Relaxed structures from a DFT study of NiSi (Pnma); MnP-type structure, axes b < a < c, in tension along [010]

They can include metastable forms, forms that only their symmetry keeps from distorting, and reference structures, such as a clean host or a free molecule. Many lattices were held, and may come from another functional.

The crystal (NiSi), relaxed in r2SCAN with its tensile strain held at 1% and its other strains free:
{"group": "Pnma", "cell": {"a": 5.088, "b": 3.381, "c": 5.535}, "sites": [["Ni", "4c", 0.0082, 0.25, 0.3113], ["Si", "4c", 0.1783, 0.25, 0.9143]]}

The crystal (NiSi), relaxed in r2SCAN with its tensile strain held at 2.5% and its other strains free:
{"group": "Pnma", "cell": {"a": 5.057, "b": 3.431, "c": 5.498}, "sites": [["Ni", "4c", 0.0087, 0.25, 0.3113], ["Si", "4c", 0.178, 0.25, 0.9112]]}

The crystal (NiSi), relaxed in r2SCAN with its tensile strain held at 5% and its other strains free:
{"group": "Pnma", "cell": {"a": 5.009, "b": 3.515, "c": 5.436}, "sites": [["Ni", "4c", 0.0094, 0.25, 0.3112], ["Si", "4c", 0.1773, 0.25, 0.9057]]}

The crystal (NiSi), relaxed in r2SCAN with its tensile strain held at 7.5% and its other strains free:
{"group": "Pnma", "cell": {"a": 4.97, "b": 3.598, "c": 5.376}, "sites": [["Ni", "4c", 0.0102, 0.25, 0.6891], ["Si", "4c", 0.1765, 0.25, 0.0996]]}

The crystal (NiSi), relaxed in r2SCAN with its tensile strain held at 10% and its other strains free:
{"group": "Pnma", "cell": {"a": 4.946, "b": 3.682, "c": 5.276}, "sites": [["Ni", "4c", 0.0116, 0.75, 0.1888], ["Si", "4c", 0.1753, 0.75, 0.607]]}

The crystal (NiSi), relaxed in r2SCAN with its tensile strain held at 12.5% and its other strains free:
{"group": "Pnma", "cell": {"a": 4.937, "b": 3.766, "c": 5.14}, "sites": [["Ni", "4c", 0.0137, 0.25, 0.8135], ["Si", "4c", 0.1724, 0.25, 0.3841]]}

The crystal (NiSi), relaxed in r2SCAN with its tensile strain held at 15% and its other strains free:
{"group": "Pnma", "cell": {"a": 4.937, "b": 3.849, "c": 4.989}, "sites": [["Ni", "4c", 0.0166, 0.25, 0.1822], ["Si", "4c", 0.1678, 0.25, 0.6252]]}

The crystal (NiSi), relaxed in r2SCAN with its tensile strain held at 17.5% and its other strains free:
{"group": "Pnma", "cell": {"a": 4.93, "b": 3.933, "c": 4.851}, "sites": [["Ni", "4c", 0.0194, 0.25, 0.6766], ["Si", "4c", 0.1619, 0.25, 0.1333]]}

The crystal (NiSi), relaxed in r2SCAN with its tensile strain held at 20% and its other strains free:
{"group": "Pnma", "cell": {"a": 4.929, "b": 4.017, "c": 4.704}, "sites": [["Ni", "4c", 0.0212, 0.25, 0.1689], ["Si", "4c", 0.1557, 0.25, 0.6399]]}

The crystal (NiSi), relaxed in r2SCAN with its tensile strain held at 18.75% and its other strains free:
{"group": "Pnma", "cell": {"a": 4.939, "b": 3.975, "c": 4.758}, "sites": [["Ni", "4c", 0.0202, 0.25, 0.3281], ["Si", "4c", 0.1587, 0.25, 0.8624]]}

The crystal (NiSi), relaxed in r2SCAN with its tensile strain held at 18.12% and its other strains free:
{"group": "Pnma", "cell": {"a": 4.93, "b": 3.954, "c": 4.812}, "sites": [["Ni", "4c", 0.0198, 0.25, 0.3251], ["Si", "4c", 0.1605, 0.25, 0.8648]]}

The crystal (NiSi), relaxed in r2SCAN with its tensile strain held at 16.56% and its other strains free:
{"group": "Pnma", "cell": {"a": 4.929, "b": 3.901, "c": 4.912}, "sites": [["Ni", "4c", 0.0179, 0.25, 0.1794], ["Si", "4c", 0.1645, 0.25, 0.6299]]}

The crystal (NiSi), relaxed in r2SCAN with its tensile strain held at 8.75% and its other strains free:
{"group": "Pnma", "cell": {"a": 4.953, "b": 3.64, "c": 5.336}, "sites": [["Ni", "4c", 0.0106, 0.75, 0.189], ["Si", "4c", 0.1759, 0.75, 0.6025]]}

The crystal (NiSi), relaxed in r2SCAN with its tensile strain held at 15.78% and its other strains free:
{"group": "Pnma", "cell": {"a": 4.931, "b": 3.875, "c": 4.954}, "sites": [["Ni", "4c", 0.0172, 0.25, 0.1811], ["Si", "4c", 0.1663, 0.25, 0.6274]]}

The crystal (NiSi), relaxed in PBEsol with its tensile strain held at 1% and its other strains free:
{"group": "Pnma", "cell": {"a": 5.084, "b": 3.395, "c": 5.486}, "sites": [["Ni", "4c", 0.0098, 0.25, 0.1868], ["Si", "4c", 0.1784, 0.25, 0.5893]]}

The crystal (NiSi), relaxed in PBEsol with its tensile strain held at 2.5% and its other strains free:
{"group": "Pnma", "cell": {"a": 5.053, "b": 3.445, "c": 5.444}, "sites": [["Ni", "4c", 0.0105, 0.25, 0.3133], ["Si", "4c", 0.1778, 0.25, 0.9073]]}

The crystal (NiSi), relaxed in PBEsol with its tensile strain held at 5% and its other strains free:
{"group": "Pnma", "cell": {"a": 5.007, "b": 3.529, "c": 5.376}, "sites": [["Ni", "4c", 0.0116, 0.25, 0.8135], ["Si", "4c", 0.1768, 0.25, 0.4016]]}

The crystal (NiSi), relaxed in PBEsol with its tensile strain held at 7.5% and its other strains free:
{"group": "Pnma", "cell": {"a": 4.969, "b": 3.613, "c": 5.301}, "sites": [["Ni", "4c", 0.0128, 0.25, 0.3137], ["Si", "4c", 0.1756, 0.25, 0.8955]]}

The crystal (NiSi), relaxed in PBEsol with its tensile strain held at 10% and its other strains free:
{"group": "Pnma", "cell": {"a": 4.955, "b": 3.697, "c": 5.169}, "sites": [["Ni", "4c", 0.0149, 0.25, 0.3155], ["Si", "4c", 0.1733, 0.25, 0.8867]]}

The crystal (NiSi), relaxed in PBEsol with its tensile strain held at 12.5% and its other strains free:
{"group": "Pnma", "cell": {"a": 4.958, "b": 3.781, "c": 5.02}, "sites": [["Ni", "4c", 0.0176, 0.25, 0.3184], ["Si", "4c", 0.1701, 0.25, 0.8769]]}

The crystal (NiSi), relaxed in PBEsol with its tensile strain held at 15% and its other strains free:
{"group": "Pnma", "cell": {"a": 4.941, "b": 3.865, "c": 4.903}, "sites": [["Ni", "4c", 0.0201, 0.25, 0.1776], ["Si", "4c", 0.1657, 0.25, 0.6308]]}

The crystal (NiSi), relaxed in PBEsol with its tensile strain held at 17.5% and its other strains free:
{"group": "Pnma", "cell": {"a": 4.937, "b": 3.95, "c": 4.774}, "sites": [["Ni", "4c", 0.0224, 0.25, 0.1721], ["Si", "4c", 0.1606, 0.25, 0.6381]]}

The crystal (NiSi), relaxed in PBEsol with its tensile strain held at 20% and its other strains free:
{"group": "Pnma", "cell": {"a": 4.926, "b": 4.034, "c": 4.668}, "sites": [["Ni", "4c", 0.023, 0.25, 0.3346], ["Si", "4c", 0.1552, 0.25, 0.8575]]}

The crystal (NiSi), relaxed in PBEsol with its tensile strain held at 18.75% and its other strains free:
{"group": "Pnma", "cell": {"a": 4.937, "b": 3.992, "c": 4.713}, "sites": [["Ni", "4c", 0.0228, 0.25, 0.1686], ["Si", "4c", 0.1581, 0.25, 0.6409]]}

The crystal (NiSi), relaxed in PBEsol with its tensile strain held at 16.39% and its other strains free:
{"group": "Pnma", "cell": {"a": 4.938, "b": 3.912, "c": 4.834}, "sites": [["Ni", "4c", 0.0214, 0.75, 0.3253], ["Si", "4c", 0.1629, 0.75, 0.865]]}

The crystal (NiSi), relaxed in RPBE with its tensile strain held at 1% and its other strains free:
{"group": "Pnma", "cell": {"a": 5.193, "b": 3.407, "c": 5.64}, "sites": [["Ni", "4c", 0.0082, 0.25, 0.3116], ["Si", "4c", 0.1782, 0.25, 0.9156]]}

The crystal (NiSi), relaxed in RPBE with its tensile strain held at 2.5% and its other strains free:
{"group": "Pnma", "cell": {"a": 5.162, "b": 3.458, "c": 5.6}, "sites": [["Ni", "4c", 0.0088, 0.25, 0.1882], ["Si", "4c", 0.1777, 0.25, 0.5876]]}

The crystal (NiSi), relaxed in RPBE with its tensile strain held at 5% and its other strains free:
{"group": "Pnma", "cell": {"a": 5.113, "b": 3.542, "c": 5.533}, "sites": [["Ni", "4c", 0.0097, 0.25, 0.1881], ["Si", "4c", 0.1771, 0.25, 0.5932]]}

The crystal (NiSi), relaxed in RPBE with its tensile strain held at 7.5% and its other strains free:
{"group": "Pnma", "cell": {"a": 5.07, "b": 3.626, "c": 5.467}, "sites": [["Ni", "4c", 0.0106, 0.25, 0.1883], ["Si", "4c", 0.1764, 0.25, 0.5989]]}

The crystal (NiSi), relaxed in RPBE with its tensile strain held at 10% and its other strains free:
{"group": "Pnma", "cell": {"a": 5.04, "b": 3.711, "c": 5.382}, "sites": [["Ni", "4c", 0.0117, 0.25, 0.188], ["Si", "4c", 0.1753, 0.25, 0.6052]]}

The crystal (NiSi), relaxed in RPBE with its tensile strain held at 12.5% and its other strains free:
{"group": "Pnma", "cell": {"a": 5.03, "b": 3.795, "c": 5.249}, "sites": [["Ni", "4c", 0.0138, 0.25, 0.1865], ["Si", "4c", 0.1731, 0.25, 0.6143]]}

The crystal (NiSi), relaxed in RPBE with its tensile strain held at 15% and its other strains free:
{"group": "Pnma", "cell": {"a": 5.028, "b": 3.879, "c": 5.112}, "sites": [["Ni", "4c", 0.0162, 0.25, 0.3162], ["Si", "4c", 0.1698, 0.25, 0.8766]]}

The crystal (NiSi), relaxed in RPBE with its tensile strain held at 20% and its other strains free:
{"group": "Pnma", "cell": {"a": 5.016, "b": 4.048, "c": 4.846}, "sites": [["Ni", "4c", 0.02, 0.25, 0.6726], ["Si", "4c", 0.1577, 0.25, 0.1381]]}

The crystal (NiSi), relaxed in RPBE with its tensile strain held at 18.75% and its other strains free:
{"group": "Pnma", "cell": {"a": 5.013, "b": 4.006, "c": 4.923}, "sites": [["Ni", "4c", 0.0193, 0.25, 0.1764], ["Si", "4c", 0.1612, 0.25, 0.6345]]}

The crystal (NiSi), relaxed in RPBE with its tensile strain held at 17.5% and its other strains free:
{"group": "Pnma", "cell": {"a": 5.016, "b": 3.964, "c": 4.987}, "sites": [["Ni", "4c", 0.0183, 0.25, 0.1793], ["Si", "4c", 0.1643, 0.25, 0.6309]]}

The crystal (NiSi), relaxed in RPBE with its tensile strain held at 11.25% and its other strains free:
{"group": "Pnma", "cell": {"a": 5.034, "b": 3.753, "c": 5.316}, "sites": [["Ni", "4c", 0.0127, 0.75, 0.1874], ["Si", "4c", 0.1744, 0.75, 0.6099]]}

The crystal (NiSi), relaxed in RPBE with its tensile strain held at 10.63% and its other strains free:
{"group": "Pnma", "cell": {"a": 5.039, "b": 3.732, "c": 5.347}, "sites": [["Ni", "4c", 0.0123, 0.25, 0.3123], ["Si", "4c", 0.1748, 0.25, 0.8922]]}
